Relaxed structures: P-43m Cu3TaTe4(110) on F-43m InP(110)

1 cell of Cu3TaTe4(110) on 2 of InP(110), with [001] along [001]; the film is strained by −0.4% and −0.4% in the plane and +0.4% along its normal. The learned potential PET-MAD placed the film on the substrate, for up to three pairs of terminations. DFT then relaxed up to 6 Å on each side of the interface, with the rest of the substrate held and the rest of the film rigid, and the same atoms of each slab alone.

The interface (18 Cu, 22 In, 22 P, 6 Ta and 24 Te atoms), relaxed in r2SCAN+rVV10:
92
Lattice="0 5.886 0 -8.3241 0 0 0 0 61.44" pbc="T T F"
P -6.245 4.235 6.528
P -2.083 4.235 6.528
In -4.165 5.468 7.189
In -0.003 5.468 7.189
In -6.24 2.93 8.748
In -2.079 2.93 8.748
P -8.322 1.466 8.848
P -4.16 1.466 8.848
P -6.242 4.383 10.882
P -2.08 4.383 10.882
In -8.322 5.865 10.942
In -4.16 5.865 10.942
P -4.162 1.472 12.988
P 0 1.472 12.988
In -6.243 2.943 12.988
In -2.081 2.943 12.988
In -4.162 0 15.069
In 0 0 15.069
P -6.243 4.415 15.069
P -2.081 4.415 15.069
P -4.162 1.472 17.15
P 0 1.472 17.15
In -6.243 2.943 17.15
In -2.081 2.943 17.15
In -4.162 0 19.231
In 0 0 19.231
P -6.243 4.415 19.231
P -2.081 4.415 19.231
P -4.162 1.472 21.312
P 0 1.472 21.312
In -6.243 2.943 21.312
In -2.081 2.943 21.312
P -6.248 4.394 23.416
P -2.082 4.395 23.408
In -4.162 5.868 23.367
In -0.005 5.872 23.372
P -4.156 1.501 25.437
P -0.029 1.461 25.456
In -6.274 2.916 25.525
In -2.073 2.988 25.562
In -4.068 5.559 27.146
In -0.066 5.623 27.311
P -6.216 4.35 27.639
P -2.096 4.211 27.808
Te -0.181 1.61 29.628
Cu -6.728 3.409 29.567
Te -6.147 4.631 31.721
Te -2.138 4.593 31.74
Cu -0.001 0.15 31.798
Ta -0.005 3.091 31.806
Te -4.143 1.589 33.772
Cu -6.233 3.111 33.843
Cu -2.061 3.127 33.865
Te -8.31 1.572 33.97
Cu -4.161 0.172 35.94
Ta -4.151 3.118 35.94
Te -6.321 4.641 35.939
Te -1.988 4.651 35.941
Te -8.317 1.591 37.968
Cu -6.232 3.127 38.038
Cu -2.074 3.122 38.036
Te -4.158 1.588 38.104
Cu -8.323 0.172 40.134
Ta -8.313 3.118 40.133
Te -2.159 4.641 40.133
Te -6.15 4.651 40.135
Te -4.155 1.591 42.161
Cu -6.236 3.122 42.229
Cu -2.07 3.127 42.231
Te -8.32 1.588 42.297
Cu -4.161 0.172 44.327
Ta -4.151 3.118 44.326
Te -6.321 4.641 44.326
Te -1.988 4.651 44.328
Te -8.317 1.591 46.355
Cu -6.232 3.127 46.424
Cu -2.074 3.122 46.422
Te -4.158 1.588 46.49
Cu -8.323 0.172 48.52
Ta -8.313 3.118 48.519
Te -2.159 4.641 48.519
Te -6.15 4.651 48.521
Te -4.174 1.587 50.544
Cu -2.079 3.103 50.597
Cu -6.246 3.16 50.63
Te -8.309 1.593 50.684
Te -1.941 4.681 52.648
Cu -4.157 0.172 52.726
Ta -4.174 3.118 52.714
Te -6.313 4.618 52.766
Cu -2.145 2.943 54.402
Te -4.135 1.581 54.915

The strained slab of P-43m Cu3TaTe4(110) alone (18 Cu, 6 Ta and 24 Te atoms), relaxed in r2SCAN+rVV10:
48
Lattice="0 5.886 0 -8.3241 0 0 0 0 38.4" pbc="T T F"
Te -8.307 1.595 6.534
Cu -6.327 2.976 7.034
Cu -8.315 0.185 8.716
Ta -0.003 3.13 8.726
Te -2.14 4.628 8.657
Te -6.108 4.702 8.795
Te -4.141 1.61 10.742
Cu -6.246 3.113 10.831
Cu -2.07 3.175 10.798
Te -0.011 1.596 10.892
Cu -4.16 0.19 12.91
Ta -4.15 3.135 12.909
Te -6.32 4.658 12.909
Te -1.986 4.668 12.911
Te -8.316 1.609 14.937
Cu -6.231 3.144 15.007
Cu -2.073 3.14 15.005
Te -4.157 1.606 15.073
Cu -8.322 0.19 17.103
Ta -8.312 3.135 17.102
Te -6.148 4.668 17.104
Te -2.158 4.658 17.102
Te -4.154 1.609 19.131
Cu -6.235 3.14 19.198
Cu -2.069 3.144 19.2
Te -8.319 1.606 19.267
Cu -4.16 0.19 21.296
Ta -4.15 3.135 21.295
Te -6.32 4.658 21.295
Te -1.986 4.668 21.297
Te -8.316 1.609 23.324
Cu -6.231 3.144 23.393
Cu -2.073 3.14 23.391
Te -4.157 1.606 23.46
Cu -8.322 0.19 25.489
Ta -8.312 3.135 25.488
Te -6.148 4.668 25.49
Te -2.158 4.658 25.488
Te -4.173 1.604 27.513
Cu -2.078 3.12 27.566
Cu -6.245 3.178 27.599
Te -8.308 1.611 27.653
Te -1.94 4.699 29.617
Cu -4.156 0.189 29.695
Ta -4.173 3.135 29.684
Te -6.311 4.635 29.736
Cu -2.144 2.961 31.371
Te -4.134 1.598 31.884
